Relaxed structures from a DFT study of one Xe atom in organosilicate glass (SiCOH) with one methyl group to each Si (modelled as Si22C22O33H66)

They can include metastable forms, forms that only their symmetry keeps from distorting, and reference structures, such as a clean host or a free molecule. Many lattices were held, and may come from another functional. Learned potentials proposed many of the starting structures, and made any amorphous part.

A cell of the film with one added Xe (22 C, 66 H, 33 O, 22 Si and 1 Xe atoms), relaxed in r2SCAN+rVV10:
144
Lattice="11.0894 -0.0019 -0.0105 -0.0254 12.0279 0.3979 -0.02 0.3939 12.4046" pbc="T T T"
H 1.062 1.701 0.406
O 1.261 7.016 0.369
O 5.601 4.922 0.521
C 0.867 2.767 0.557
H 10.942 2.86 0.943
H 6.29 1.912 1.036
O 6.157 7.437 0.964
O 3.6 3.329 1.14
Si 6.364 9.057 1.14
O 3.684 6.62 1.209
Si 5.237 6.202 1.466
H 3.992 9.528 1.544
Si 2.095 3.466 1.733
H 9.201 4.165 1.732
Si 2.126 6.559 1.676
H 10.577 0.055 1.799
H 8.761 2.453 1.802
H 10.068 7.129 1.825
O 7.773 9.28 1.946
O 1.752 5.027 2.066
C 4.921 9.745 2.085
H 7.573 3.69 2.229
H 8.544 6.295 2.166
H 4.996 10.83 2.204
H 0.838 10.981 2.238
C 8.633 3.422 2.298
C 9.312 6.946 2.593
H 0.916 0.45 2.79
H 2.018 8.713 2.854
C 0.242 11.664 2.853
H 7.478 12.07 2.908
C 1.826 7.667 3.112
H 4.839 9.302 3.085
O 2.08 2.674 3.155
C 5.464 5.795 3.247
Si 8.568 8.528 3.151
H 9.786 6.409 3.417
H 6.141 0.635 3.484
H 4.833 4.936 3.505
H 6.495 5.548 3.519
H 0.802 7.605 3.488
O 9.753 9.488 3.676
H 5.158 6.637 3.877
H 2.502 7.408 3.935
C 6.998 12.015 3.892
H 6.657 10.985 4.029
O 10.799 3.205 4.119
Si 9.187 3.327 4.053
O 7.478 8.271 4.341
Si 10.568 10.763 4.254
Si 1.236 2.877 4.542
H 4.171 1.121 4.704
Si 8.186 0.472 4.836
O 8.506 2.057 4.78
O 8.723 4.663 4.852
H 2.001 5.167 4.979
H 3.602 11.472 5.09
O 9.564 11.701 5.111
C 3.868 0.29 5.349
O 1.291 1.465 5.346
O 0.615 10.21 5.286
C 1.981 4.23 5.544
H 0.174 6 5.609
H 10.321 7.49 5.571
H 3.011 3.977 5.807
Si 7.321 8.071 5.946
C 10.47 6.547 6.107
H 4.877 7.82 6.08
Xe 5.764 3.414 6.213
Si 8.929 5.536 6.205
H 5.365 9.53 6.152
Si 2.375 0.743 6.33
O 7.635 6.524 6.355
H 1.856 7.884 6.385
H 4.701 12.043 6.368
H 1.441 4.387 6.484
C 5.622 8.517 6.48
O 8.427 9.04 6.639
O 7.473 12.173 6.67
Si 0.917 10.095 6.882
H 10.826 6.787 7.115
C 1.979 8.621 7.184
H 3.036 8.896 7.232
O 1.672 11.446 7.382
O 8.971 4.514 7.469
O 2.744 1.76 7.551
H 5.546 8.486 7.573
O 10.625 9.997 7.714
H 3.214 6.287 7.953
Si 9.133 9.487 8.019
O 9.06 1.161 8.129
H 4.675 5.308 8.119
H 1.703 8.142 8.127
Si 7.801 12.17 8.262
H 5.903 1.545 8.509
C 3.942 5.897 8.673
O 8.268 10.668 8.704
C 6.316 0.582 8.82
O 0.428 1.864 8.772
Si 2.014 2.131 8.964
O 9.163 8.234 9.027
Si 8.925 4.595 9.098
H 4.464 6.749 9.119
H 5.512 11.852 9.078
Si 10.006 1.727 9.324
O 2.222 3.714 9.271
H 6.834 5.862 9.255
H 6.533 4.128 9.41
O 9.946 5.776 9.559
O 9.458 3.202 9.732
C 7.218 4.933 9.692
H 3.136 8.788 9.779
H 6.535 0.633 9.89
Si 3.086 4.902 9.959
Si 9.88 7.291 10.136
C 2.742 1.07 10.285
H 3.828 1.206 10.314
O 0.326 7.8 10.338
H 2.515 12.045 10.455
C 9.944 0.611 10.792
H 7.185 5.035 10.781
O 2.091 5.868 10.817
C 2.979 8.626 10.849
H 10.272 11.636 10.927
O 4.138 4.205 10.986
H 8.923 0.513 11.177
Si 1.648 7.393 11.188
H 2.345 1.293 11.279
H 3.925 8.306 11.297
H 2.706 9.59 11.295
H 7.299 9.858 11.278
H 5.568 10.235 11.335
H 7.862 7.211 11.535
H 10.569 0.993 11.605
C 8.934 7.345 11.7
H 6.754 2.69 11.779
C 6.504 10.277 11.902
H 0.878 3.667 11.99
H 5.359 1.634 12.081
H 6.738 11.334 12.071
H 9.074 8.293 12.23
C 5.894 2.521 12.436
H 9.27 6.542 12.362
Si 4.767 3.976 12.463

A cell of the film with one added Xe (22 C, 66 H, 33 O, 22 Si and 1 Xe atoms), relaxed in r2SCAN+rVV10:
144
Lattice="11.0894 -0.0019 -0.0105 -0.0254 12.0279 0.3979 -0.02 0.3939 12.4046" pbc="T T T"
H 5.305 1.11 0.201
H 1.341 1.712 0.315
Si 4.787 3.496 0.307
O 1.285 6.929 0.322
C 5.874 2.021 0.414
C 0.962 2.7 0.595
O 5.625 4.855 0.653
O 6.115 7.409 0.908
H 11.038 2.569 0.968
Si 6.311 9.038 0.976
H 3.922 9.585 1.233
O 3.671 6.532 1.254
H 6.298 1.926 1.418
O 3.603 3.359 1.414
Si 5.239 6.188 1.517
H 9.002 2.596 1.649
H 9.625 4.26 1.699
Si 2.101 6.53 1.676
H 10.034 7.254 1.792
O 7.668 9.335 1.839
C 4.831 9.792 1.812
H 0.118 0.238 1.862
Si 2.049 3.467 1.868
H 7.895 3.946 1.905
H 4.935 10.878 1.903
C 8.899 3.57 2.139
O 1.659 5.032 2.129
H 8.519 6.434 2.186
H 1.313 11.02 2.536
C 9.286 7.107 2.577
H 2.036 8.742 2.724
H 4.688 9.388 2.822
H 7.341 11.969 2.825
C 1.801 7.722 3.042
C 0.656 11.738 3.037
Si 8.564 8.729 3.052
H 1.304 0.44 3.158
O 1.915 2.721 3.304
C 5.515 5.921 3.316
O 9.764 9.769 3.346
H 6.042 0.538 3.447
H 9.775 6.607 3.414
H 0.769 7.715 3.4
H 6.549 5.668 3.567
H 4.879 5.1 3.67
C 6.92 11.948 3.836
H 5.251 6.818 3.887
H 2.453 7.487 3.892
Si 9.114 3.43 3.966
H 6.625 10.915 4.04
Si 10.613 10.868 4.18
O 10.678 3.321 4.392
O 7.601 8.61 4.365
O 8.301 2.149 4.518
Si 8.151 0.546 4.676
Si 1.13 2.95 4.718
O 8.476 4.753 4.663
O 9.589 11.894 4.909
H 3.715 12.075 4.889
H 4.242 1.648 5.047
H 2.042 5.207 5.148
O 0.391 10.09 5.32
C 3.91 0.659 5.385
H 11.06 5.889 5.401
O 1.2 1.539 5.527
H 10.267 7.465 5.508
C 1.982 4.261 5.697
H 3.006 3.941 5.92
Si 7.359 8.285 5.937
H 4.901 8.367 5.877
H 4.732 0.213 5.954
Si 8.706 5.603 6.029
C 10.336 6.475 5.972
O 7.588 0.245 6.168
O 7.489 6.679 6.173
H 1.71 7.806 6.332
H 5.595 9.945 6.302
Si 2.365 0.777 6.382
C 5.691 8.864 6.45
H 1.481 4.441 6.654
O 8.525 9.03 6.792
Si 0.87 10.052 6.871
H 10.733 6.614 6.981
C 1.838 8.506 7.162
O 1.806 11.335 7.199
O 8.61 4.55 7.264
H 2.904 8.735 7.253
H 5.52 8.65 7.511
O 2.664 1.612 7.746
Si 7.873 0.319 7.761
O 10.655 10.148 7.827
H 3.232 5.785 8.005
O 9.148 1.285 8.054
H 1.514 8.005 8.079
Si 9.16 9.644 8.145
H 5.957 1.804 8.173
H 4.563 4.633 8.18
C 6.332 0.871 8.607
C 3.946 5.36 8.719
O 8.234 10.854 8.681
Si 8.954 4.603 8.851
H 5.523 12.143 8.886
O 9.686 6.016 9.132
H 4.601 6.168 9.06
O 0.473 1.33 9.222
Si 2.039 1.768 9.243
O 10.041 3.456 9.206
Si 10.028 1.836 9.309
O 9.186 8.565 9.335
O 2.148 3.336 9.649
H 6.869 3.514 9.615
H 3.274 8.294 9.632
H 6.482 1.021 9.681
H 6.739 5.27 9.665
C 7.416 4.431 9.855
Si 3.069 4.575 10.137
Si 9.843 7.3 10.1
O 0.35 7.564 10.286
C 2.993 0.702 10.406
H 4.039 1.023 10.437
H 2.944 11.689 10.463
C 3.052 8.33 10.703
C 9.228 1.348 10.901
H 7.638 4.427 10.928
O 2.092 5.643 10.879
H 2.801 9.364 10.957
H 8.352 1.986 11.058
Si 1.67 7.192 11.147
H 5.641 9.969 11.058
O 4.143 4.004 11.218
H 7.384 9.672 11.162
H 3.957 8.054 11.254
H 8.867 12.335 11.306
H 2.597 0.732 11.426
H 7.906 6.835 11.528
H 9.902 1.496 11.75
C 8.967 7.053 11.687
C 6.53 10.117 11.682
H 6.709 11.198 11.744
H 6.681 2.474 12.108
H 0.887 3.709 12.096
Xe 0.019 10.489 12.175
H 9.4 6.229 12.263
H 9.021 7.954 12.303

A cell of the film with one added Xe (22 C, 66 H, 33 O, 22 Si and 1 Xe atoms), relaxed in r2SCAN+rVV10:
144
Lattice="11.0894 -0.0019 -0.0105 -0.0254 12.0279 0.3979 -0.02 0.3939 12.4046" pbc="T T T"
C 5.716 1.913 0.087
H 0.544 2.092 0.332
C 0.571 3.186 0.372
O 5.597 4.702 0.499
H 10.681 3.521 0.714
O 3.369 3.367 0.894
O 6.543 7.088 0.958
Si 6.804 8.712 1.024
H 5.969 1.684 1.126
O 3.967 6.699 1.14
H 4.458 9.443 1.244
Si 5.415 6.021 1.433
Si 1.909 3.74 1.501
Si 2.38 6.823 1.468
O 1.791 5.34 1.781
C 5.375 9.557 1.829
H 5.588 10.627 1.913
H 8.93 2.236 2.029
H 8.922 4.001 1.975
O 8.136 8.953 1.95
H -0.013 11.22 1.988
H 10.312 6.706 2.119
H 8.698 6.006 2.226
H 9.428 11.797 2.186
Xe 2.904 12.02 2.417
H 10.812 0.677 2.502
H 7.488 3.135 2.521
C 8.583 3.136 2.548
H 7.113 0.461 2.691
H 2.384 8.95 2.693
C 10.399 11.703 2.686
C 9.453 6.57 2.779
H 5.185 9.177 2.84
O 1.808 2.985 2.935
C 2.079 7.921 2.909
C 5.546 5.577 3.218
H 1.027 7.945 3.21
Si 8.769 8.205 3.249
H 4.851 4.759 3.445
H 6.55 5.26 3.517
H 9.781 5.979 3.633
C 6.64 0.465 3.679
H 5.998 1.348 3.746
H 2.666 7.578 3.769
O 9.981 9.124 3.811
H 5.276 6.43 3.85
H 5.976 11.606 4.136
Si 10.196 10.687 4.208
Si 9.185 3.167 4.294
O 10.781 3.431 4.397
O 7.608 8.092 4.39
Si 1.278 3.108 4.465
H 2.084 5.406 4.848
Si 7.95 0.402 4.974
O 8.852 1.747 4.994
O 8.891 11.17 5.047
O 8.442 4.362 5.108
O 1.518 1.678 5.196
O 0.406 10.728 5.183
C 2.201 4.438 5.348
H 3.27 4.198 5.369
H 3.894 11.827 5.365
H 4.631 1.276 5.631
H 10.236 7.16 5.565
H 4.812 7.899 5.786
C 3.988 0.422 5.864
H 11.065 5.627 5.854
H 5.421 9.564 5.914
Si 7.264 7.956 5.974
C 10.282 6.29 6.227
H 1.494 8.099 6.195
C 5.549 8.54 6.281
Si 2.321 0.957 6.415
H 1.873 4.536 6.388
Si 8.685 5.365 6.366
O 7.417 6.394 6.412
H 2.885 9.181 6.377
Si 0.768 10.371 6.732
O 8.327 8.825 6.833
C 1.903 8.926 6.785
O 7.278 12.214 6.841
H 4.469 11.87 7.04
H 10.592 6.641 7.216
H 5.322 8.538 7.353
O 1.455 11.703 7.361
O 10.523 10.058 7.583
O 2.47 2.002 7.653
O 8.682 4.479 7.723
H 4.413 4.786 7.777
H 3.243 6.112 7.8
H 2.029 8.575 7.812
Si 9.114 9.464 8.08
O 8.787 1.217 8.376
C 3.974 5.567 8.408
Si 7.637 12.13 8.425
H 5.659 1.337 8.708
H 4.776 6.259 8.681
O 8.231 10.645 8.746
O 0.143 2.035 8.881
C 6.128 0.392 9.005
Si 1.734 2.252 9.083
O 9.348 8.328 9.204
Si 8.834 4.722 9.327
H 5.373 11.616 9.257
H 3.657 8.521 9.356
Si 9.762 1.83 9.521
O 2 3.803 9.488
O 10.048 5.792 9.568
H 7.053 6.368 9.666
H 6.432 4.712 9.759
Si 3.172 4.846 9.901
O 9.206 3.287 9.995
C 7.268 5.359 10.04
H 6.35 0.447 10.075
Si 10.205 7.312 10.139
O 0.684 7.756 10.051
H 3.502 1.106 10.338
C 2.408 1.097 10.354
C 3.36 8.695 10.395
H 3.057 9.743 10.49
H 2.046 12.102 10.547
O 4.262 4.056 10.82
O 2.503 5.999 10.832
Si 2.027 7.55 10.946
C 9.801 0.69 10.973
H 4.239 8.535 11.029
H 9.947 11.685 11.049
H 7.293 5.402 11.132
H 7.828 9.223 11.167
H 6.17 9.825 11.155
H 2.086 1.366 11.365
H 8.845 0.72 11.51
H 10.582 0.957 11.688
C 7.092 9.788 11.744
H 0.689 3.96 11.759
H 7.465 10.815 11.827
H 6.63 2.447 11.935
C 9.654 7.344 11.885
H 8.594 7.104 11.999
H 5.169 1.444 12.073
Si 4.684 3.838 12.377
H 10.226 6.58 12.423
H 9.846 8.304 12.374
O 1.668 7.816 12.519

A cell of the film with one added Xe (22 C, 66 H, 33 O, 22 Si and 1 Xe atoms), relaxed in r2SCAN+rVV10:
144
Lattice="11.0894 -0.0019 -0.0105 -0.0254 12.0279 0.3979 -0.02 0.3939 12.4046" pbc="T T T"
C 5.944 2.144 0.214
H 0.889 1.609 0.293
C 0.715 2.686 0.359
O 5.369 4.931 0.516
H 10.777 2.836 0.691
C 4.769 10.023 0.82
O 6.049 7.412 0.895
Si 6.343 9.028 0.853
O 3.44 3.216 1.038
H 3.895 9.469 1.171
H 6.232 1.961 1.252
H 4.869 10.926 1.431
Si 1.91 3.422 1.541
Si 5.18 6.196 1.529
Si 2.021 6.56 1.609
O 3.633 6.678 1.552
O 1.588 5.002 1.759
H 10.595 0.128 1.88
H 8.916 2.496 1.934
H 9.214 4.243 1.891
H 9.634 7.279 2.032
H 8.072 6.493 2.21
O 7.222 9.394 2.189
H 7.606 3.625 2.287
H 0.716 10.898 2.266
C 8.678 3.449 2.42
H 7.528 0.253 2.548
C 8.821 7.088 2.733
H 1.29 8.578 2.824
H 0.965 0.312 2.879
C 0.203 11.619 2.913
O 1.793 2.692 2.989
C 1.314 7.502 3.014
H 0.295 7.176 3.228
C 5.613 5.737 3.26
Si 8.165 8.701 3.318
H 6.632 5.383 3.424
C 7.007 0.184 3.51
H 6.176 0.896 3.502
H 4.928 4.94 3.576
H 9.215 6.486 3.553
O 9.436 9.653 3.619
H 5.454 6.59 3.931
H 1.905 7.345 3.921
H 6.562 11.205 3.975
Si 9.134 3.409 4.207
Xe 3.927 9.676 4.263
Si 10.413 10.765 4.277
H 4 0.724 4.429
O 10.747 3.4 4.372
Si 1.209 2.963 4.485
O 7.26 8.563 4.673
H 2.144 5.224 4.808
Si 8.146 0.557 4.907
O 8.47 2.14 4.949
O 8.556 4.731 4.949
O 9.53 11.796 5.164
O 1.31 1.56 5.3
C 2.211 4.263 5.328
O 0.381 10.05 5.294
H 3.267 3.974 5.353
C 4.076 0.922 5.502
H 10.433 7.301 5.512
H 4.526 1.914 5.628
H 0.147 5.757 5.833
H 4.774 0.198 5.933
C 10.469 6.44 6.188
Si 2.411 0.882 6.294
Si 8.847 5.572 6.307
H 1.936 7.894 6.289
Si 7.396 8.24 6.259
H 1.887 4.403 6.364
O 7.633 6.647 6.481
O 7.422 12.173 6.714
O 8.709 9.047 6.789
Si 0.959 10.094 6.815
H 5.046 8.09 6.942
H 5.624 9.769 7.044
O 1.889 11.407 7.035
C 1.969 8.582 7.138
H 10.784 6.8 7.171
C 5.898 8.722 7.211
H 3.012 8.855 7.316
O 8.801 4.538 7.562
O 2.507 1.743 7.669
H 4.345 4.637 7.855
H 3.113 5.906 7.858
O 10.807 10.193 7.864
H 1.598 8.056 8.02
Si 9.331 9.62 8.168
O 8.746 1.341 8.296
H 6.092 8.587 8.282
Si 7.681 12.184 8.318
H 5.579 1.272 8.41
C 3.863 5.4 8.476
C 6.093 0.379 8.783
H 4.626 6.132 8.754
O 8.363 10.77 8.758
O 0.193 1.714 8.922
H 5.402 11.549 9.027
Si 1.782 1.957 9.108
Si 8.887 4.717 9.178
O 9.374 8.443 9.272
Si 9.766 1.8 9.476
O 2.015 3.506 9.547
O 9.995 5.875 9.459
H 6.927 6.154 9.489
H 3.631 8.278 9.542
H 6.488 4.446 9.62
H 6.234 0.502 9.862
O 9.413 3.34 9.853
C 7.252 5.184 9.883
Si 3.086 4.649 9.967
O 0.651 7.714 10.124
Si 10.157 7.329 10.153
C 2.516 0.772 10.316
H 2.361 11.778 10.338
H 3.59 0.958 10.425
C 3.363 8.406 10.595
H 6.827 9.38 10.845
H 3.127 9.462 10.757
O 4.217 3.972 10.924
O 2.304 5.762 10.862
C 9.571 0.737 10.97
H 7.278 5.256 10.975
Si 1.935 7.338 11.048
H 9.682 11.709 11.114
H 4.238 8.155 11.204
H 2.06 0.829 11.308
H 8.576 0.852 11.414
H 7.23 10.927 11.577
H 10.304 1.001 11.737
C 7.273 9.844 11.732
H 0.782 3.513 11.763
H 8.326 9.564 11.758
H 8.438 7.168 11.924
C 9.528 7.257 11.874
H 6.831 2.773 12.048
H 5.5 1.609 12.22
H 4.548 10.736 12.195
H 9.968 6.39 12.38
H 9.827 8.146 12.434
Si 4.695 3.898 12.478
O 1.464 7.547 12.594

A cell of the film with one added Xe (22 C, 66 H, 33 O, 22 Si and 1 Xe atoms), relaxed in r2SCAN+rVV10:
144
Lattice="11.0894 -0.0019 -0.0105 -0.0254 12.0279 0.3979 -0.02 0.3939 12.4046" pbc="T T T"
H 1.048 1.704 0.411
O 1.265 7.039 0.363
C 0.859 2.772 0.549
O 5.599 4.923 0.523
H 10.932 2.876 0.928
H 6.271 1.903 1.037
O 6.156 7.439 0.963
O 3.591 3.335 1.135
Si 6.359 9.059 1.14
O 3.684 6.624 1.204
Si 5.236 6.205 1.465
H 3.987 9.52 1.549
Si 2.086 3.475 1.724
H 9.178 4.169 1.732
Si 2.125 6.569 1.669
H 10.584 0.055 1.791
H 8.749 2.454 1.801
H 10.07 7.136 1.819
O 7.77 9.284 1.945
O 1.744 5.037 2.051
C 4.915 9.741 2.089
H 7.554 3.683 2.232
H 8.549 6.295 2.157
H 4.986 10.827 2.207
H 0.812 10.939 2.213
C 8.616 3.422 2.299
C 9.313 6.949 2.585
H 0.946 0.411 2.761
C 0.246 11.643 2.835
H 2.017 8.72 2.853
H 7.475 12.051 2.911
O 2.067 2.686 3.147
C 1.828 7.673 3.109
Si 8.564 8.527 3.147
H 4.837 9.299 3.09
C 5.462 5.795 3.246
H 9.788 6.414 3.411
H 6.14 0.64 3.474
H 4.826 4.938 3.503
H 6.492 5.542 3.514
H 0.806 7.606 3.489
O 9.744 9.488 3.681
H 5.161 6.637 3.878
H 2.509 7.413 3.928
C 6.992 12.013 3.894
H 6.64 10.988 4.042
O 10.784 3.203 4.117
Si 9.172 3.33 4.054
Si 10.564 10.765 4.247
O 7.472 8.261 4.333
Si 1.225 2.883 4.536
H 4.16 1.101 4.684
Si 8.181 0.475 4.835
O 8.489 2.062 4.783
O 8.711 4.667 4.852
H 1.98 5.177 4.964
H 3.591 11.452 5.096
O 9.565 11.716 5.096
C 3.86 0.279 5.341
O 1.29 1.472 5.34
O 0.611 10.216 5.282
C 1.961 4.243 5.535
H 0.155 6.013 5.595
H 10.3 7.502 5.585
H 2.991 3.995 5.804
Si 7.307 8.072 5.938
C 10.455 6.553 6.108
H 4.863 7.817 6.063
H 5.347 9.528 6.102
Xe 5.738 3.406 6.212
Si 8.915 5.54 6.206
Si 2.372 0.747 6.324
O 7.619 6.527 6.357
H 1.846 7.893 6.388
H 4.696 12.042 6.361
H 1.417 4.405 6.471
C 5.603 8.522 6.454
O 8.408 9.046 6.631
O 7.476 12.169 6.671
Si 0.907 10.105 6.88
H 10.82 6.78 7.115
C 1.965 8.63 7.187
H 3.022 8.905 7.24
O 1.66 11.457 7.381
O 2.755 1.765 7.54
O 8.957 4.518 7.47
H 5.518 8.515 7.547
O 10.609 10.01 7.704
H 3.255 6.336 7.967
Si 9.123 9.485 8.009
O 9.087 1.142 8.118
H 4.711 5.351 8.133
H 1.685 8.152 8.13
Si 7.81 12.169 8.262
H 5.948 1.582 8.532
C 3.974 5.933 8.688
O 8.256 10.66 8.707
C 6.341 0.606 8.83
O 0.44 1.898 8.752
Si 2.027 2.157 8.948
O 9.165 8.221 9.004
Si 8.919 4.589 9.1
H 5.518 11.896 9.086
O 2.247 3.742 9.24
H 4.494 6.776 9.154
Si 10.024 1.727 9.31
H 6.836 5.863 9.271
H 6.524 4.131 9.426
O 9.942 5.767 9.565
O 9.449 3.191 9.724
C 7.216 4.931 9.704
H 3.137 8.803 9.771
H 6.568 0.643 9.9
Si 3.101 4.924 9.953
Si 9.874 7.289 10.127
C 2.743 1.103 10.283
H 3.833 1.203 10.291
O 0.319 7.801 10.333
H 2.477 12.081 10.48
C 9.991 0.605 10.774
H 7.191 5.033 10.794
O 2.099 5.883 10.812
C 2.968 8.649 10.84
H 10.362 11.646 10.907
O 4.139 4.213 10.984
H 8.971 0.462 11.147
Si 1.647 7.406 11.18
H 2.369 1.362 11.277
H 3.911 8.342 11.302
H 2.681 9.613 11.274
H 7.29 9.877 11.279
H 5.558 10.247 11.339
H 7.844 7.244 11.504
H 10.591 1.007 11.595
C 8.916 7.363 11.682
H 6.75 2.688 11.786
C 6.494 10.288 11.907
H 0.88 3.662 11.977
H 5.345 1.638 12.072
H 6.723 11.345 12.083
H 9.064 8.312 12.207
C 5.884 2.52 12.436
H 9.231 6.559 12.353
Si 4.763 3.979 12.462

A cell of the film with one added Xe (22 C, 66 H, 33 O, 22 Si and 1 Xe atoms), relaxed in r2SCAN+rVV10:
144
Lattice="11.0894 -0.0019 -0.0105 -0.0254 12.0279 0.3979 -0.02 0.3939 12.4046" pbc="T T T"
H 1.068 1.7 0.436
O 1.273 7.033 0.366
O 5.606 4.924 0.508
C 0.875 2.768 0.576
H 6.291 1.905 1.031
H 10.95 2.868 0.96
O 6.169 7.436 0.958
Si 6.371 9.057 1.124
O 3.608 3.336 1.151
O 3.695 6.626 1.202
Si 5.247 6.203 1.457
H 3.997 9.526 1.509
Si 2.103 3.478 1.744
H 9.172 4.17 1.724
Si 2.138 6.571 1.671
H 10.577 0.075 1.806
H 8.753 2.452 1.792
H 10.075 7.143 1.826
O 7.774 9.288 1.94
O 1.76 5.041 2.063
C 4.92 9.748 2.056
H 7.552 3.674 2.227
H 8.554 6.302 2.16
H 4.992 10.835 2.171
H 0.823 10.98 2.233
C 8.615 3.418 2.292
C 9.316 6.956 2.59
H 0.926 0.446 2.792
H 2.052 8.724 2.856
C 0.24 11.67 2.854
H 7.476 12.066 2.908
C 1.844 7.679 3.109
Si 8.566 8.536 3.147
H 4.831 9.31 3.058
O 2.091 2.699 3.174
C 5.476 5.785 3.236
H 9.79 6.422 3.417
H 6.139 0.648 3.474
H 4.842 4.926 3.489
H 6.506 5.532 3.503
H 0.818 7.629 3.481
O 9.746 9.498 3.676
H 5.174 6.623 3.873
H 2.514 7.408 3.934
C 6.991 12.021 3.89
Si 9.176 3.329 4.046
H 6.639 10.994 4.031
O 10.788 3.198 4.103
O 7.473 8.276 4.334
Si 10.561 10.772 4.255
Si 1.224 2.887 4.549
H 4.145 1.103 4.678
Si 8.176 0.478 4.837
O 8.493 2.063 4.782
O 8.717 4.668 4.84
H 1.978 5.179 5
H 3.578 11.454 5.09
O 9.556 11.71 5.112
C 3.851 0.279 5.336
O 0.609 10.217 5.286
O 1.282 1.474 5.351
C 1.933 4.245 5.571
H 0.144 6.044 5.557
H 10.282 7.527 5.598
H 2.95 3.992 5.878
Si 7.301 8.074 5.937
H 4.853 7.832 6.03
C 10.45 6.566 6.096
H 5.35 9.537 6.123
Xe 5.727 3.411 6.186
Si 8.914 5.544 6.193
Si 2.368 0.744 6.328
O 7.614 6.526 6.343
H 4.691 12.041 6.349
H 1.849 7.895 6.384
C 5.595 8.52 6.449
H 1.355 4.411 6.485
O 8.398 9.042 6.645
O 7.462 12.178 6.67
Si 0.902 10.103 6.884
H 10.829 6.771 7.103
C 1.959 8.625 7.191
H 3.015 8.901 7.256
O 1.658 11.453 7.385
O 2.753 1.759 7.546
O 8.96 4.521 7.455
H 5.5 8.482 7.54
O 10.603 10.009 7.704
H 3.242 6.315 7.969
Si 9.115 9.493 8.018
O 9.071 1.158 8.117
H 4.695 5.324 8.132
H 1.669 8.14 8.127
Si 7.798 12.18 8.261
H 5.94 1.597 8.53
C 3.963 5.911 8.688
O 8.251 10.674 8.706
C 6.326 0.618 8.827
O 0.433 1.882 8.751
Si 2.019 2.143 8.953
O 9.159 8.242 9.029
Si 8.923 4.6 9.085
H 4.489 6.753 9.149
H 5.5 11.913 9.077
Si 10.014 1.734 9.308
O 2.232 3.727 9.252
H 6.837 5.873 9.262
H 6.529 4.138 9.402
O 9.946 5.782 9.541
O 9.457 3.207 9.715
C 7.219 4.938 9.688
H 3.142 8.793 9.769
H 6.55 0.651 9.897
Si 3.091 4.909 9.958
Si 9.881 7.293 10.13
C 2.731 1.087 10.287
H 3.82 1.199 10.309
O 0.327 7.802 10.335
H 2.48 12.063 10.474
C 9.964 0.623 10.779
H 7.19 5.03 10.778
O 2.094 5.873 10.816
C 2.981 8.634 10.838
H 10.317 11.655 10.922
O 4.131 4.198 10.989
H 8.942 0.502 11.156
Si 1.652 7.4 11.183
H 2.343 1.334 11.278
H 3.926 8.318 11.291
H 2.705 9.599 11.28
H 7.322 9.848 11.268
H 5.591 10.224 11.309
H 7.868 7.203 11.535
H 10.574 1.022 11.596
C 8.941 7.336 11.697
H 6.747 2.681 11.771
C 6.522 10.269 11.884
H 0.889 3.658 12.004
H 6.754 11.328 12.049
H 5.347 1.633 12.082
H 9.082 8.28 12.231
C 5.89 2.517 12.433
H 9.279 6.529 12.354
Si 4.768 3.975 12.464
